Relaxed structures: In0.75Al0.1875Ga0.0625As/Al0.875Ga0.125As0.125Sb0.875 on In0.875Al0.125As(001)

Each layer is strained to the substrate's lattice, and an alloy is one quasirandom cell.

Bulk Al0.875Ga0.125As0.125Sb0.875, strained in its (001) plane (14 Al, 2 As, 2 Ga and 14 Sb atoms), relaxed in r2SCAN+rVV10:
32
Lattice="8.5334 0 0 0 8.5334 0 0 0 12.3104" pbc="T T T"
Al 0.01 4.154 0.681
Al 0.1 0.099 0.773
Al 4.264 4.259 0.77
Al 4.154 0.012 0.864
As 2.107 0.03 2.28
Sb 6.416 0.015 2.269
Sb 2.115 4.251 2.291
Sb 6.424 4.252 2.28
Al 2.119 6.518 3.731
Ga 2.135 2.046 3.766
Al 6.398 2.125 3.842
Al 6.411 6.409 3.825
Sb 0.025 2.117 5.35
Sb 4.241 2.112 5.36
Sb 0.024 6.415 5.352
Sb 4.241 6.426 5.364
Al 0.004 -0.001 6.917
Ga 4.263 0.019 6.946
Al 0.019 4.266 6.899
Al 4.248 4.252 6.926
Sb 2.123 0.02 8.486
Sb 6.411 0.021 8.482
Sb 2.117 4.239 8.495
Sb 6.417 4.239 8.491
Al 2.132 6.399 10.002
Al 6.402 6.414 10.026
Al 2.032 2.127 10.097
Al 6.508 2.111 10.116
As 0.02 2.103 11.572
Sb 4.255 2.109 11.561
Sb 0.019 6.418 11.577
Sb 4.249 6.426 11.575

A superlattice of the two layers (25 Al, 27 As, 4 Ga, 19 In and 21 Sb atoms), relaxed in r2SCAN:
96
Lattice="8.5334 0 0 0 8.5334 0 0 0 36.2054" pbc="T T T"
In 4.226 4.279 0.626
In 0.039 4.262 0.722
Al 4.251 8.526 0.721
In 0.003 0.006 0.77
As 6.27 0.003 2.144
As 2.254 0.009 2.177
As 2.17 4.257 2.248
As 6.363 4.268 2.16
In 6.326 2.136 3.701
In 2.202 6.414 3.729
In 6.327 6.401 3.693
In 2.207 2.118 3.774
As 8.521 6.407 5.128
As 8.506 2.13 5.168
As 4.299 2.135 5.394
As 4.275 6.399 5.351
Ga 4.284 4.287 6.703
In 8.502 4.287 6.675
Al 4.287 8.514 6.687
In 8.5 8.516 6.667
As 2.229 0 8.033
As 2.232 4.267 8.069
As 6.292 8.431 8.128
As 6.286 4.366 8.161
In 2.199 2.118 9.582
In 6.339 2.116 9.571
In 2.191 6.415 9.582
Al 6.339 6.418 9.573
As 8.425 6.393 10.911
As 8.53 2.141 11.008
As 4.376 6.495 11.09
As 4.276 2.04 11.193
In 8.491 4.293 12.508
Al 4.291 8.509 12.542
In 8.509 8.508 12.484
In 4.305 4.294 12.571
As 2.22 8.504 13.9
As 2.114 4.288 14.007
As 6.313 8.525 13.965
As 6.418 4.273 14.125
In 2.146 2.102 15.462
In 2.142 6.426 15.513
In 6.392 2.075 15.571
In 6.395 6.457 15.59
As 0.042 2.087 17.067
As 4.227 2.104 17.083
As 0.036 6.439 17.094
As 4.234 6.428 17.106
Al 0.022 4.259 18.323
Al 4.249 4.261 18.339
Al 0.111 0.001 18.447
Al 4.158 0.004 18.442
As 2.139 0.005 19.898
Sb 2.136 4.267 19.903
Sb 6.401 4.268 19.865
Sb 6.397 8.529 19.877
Ga 2.139 2.041 21.349
Al 6.399 2.129 21.413
Al 6.386 6.402 21.435
Al 2.149 6.515 21.354
Sb 0.024 2.117 22.924
Sb 4.247 2.114 22.941
Sb 0.023 6.413 22.931
Sb 4.246 6.423 22.997
Al 0.003 0 24.492
Ga 4.267 0.032 24.543
Al 4.25 4.24 24.522
Al 0.019 4.264 24.474
Sb 2.117 0.024 26.068
Sb 6.42 0.025 26.067
Sb 2.112 4.235 26.073
Sb 6.424 4.237 26.068
Al 2.131 6.396 27.574
Al 6.407 6.41 27.597
Al 2.029 2.13 27.674
Al 6.515 2.117 27.692
As 0.021 2.114 29.145
Sb 4.258 2.115 29.125
Sb 0.019 6.408 29.15
Sb 4.252 6.422 29.138
Al 0.098 0.101 30.63
Al 0.009 4.152 30.579
Al 4.267 4.26 30.647
Al 4.16 0.013 30.724
As 2.104 0.032 32.119
Sb 6.423 0.018 32.124
Sb 2.125 4.25 32.174
Sb 6.415 4.249 32.173
Ga 2.145 2.026 33.626
Al 2.117 6.537 33.58
Al 6.386 2.11 33.721
Al 6.415 6.424 33.692
Sb 4.233 2.015 35.233
Sb 0.031 2.109 35.185
Sb 0.034 6.425 35.193
Sb 4.233 6.525 35.189
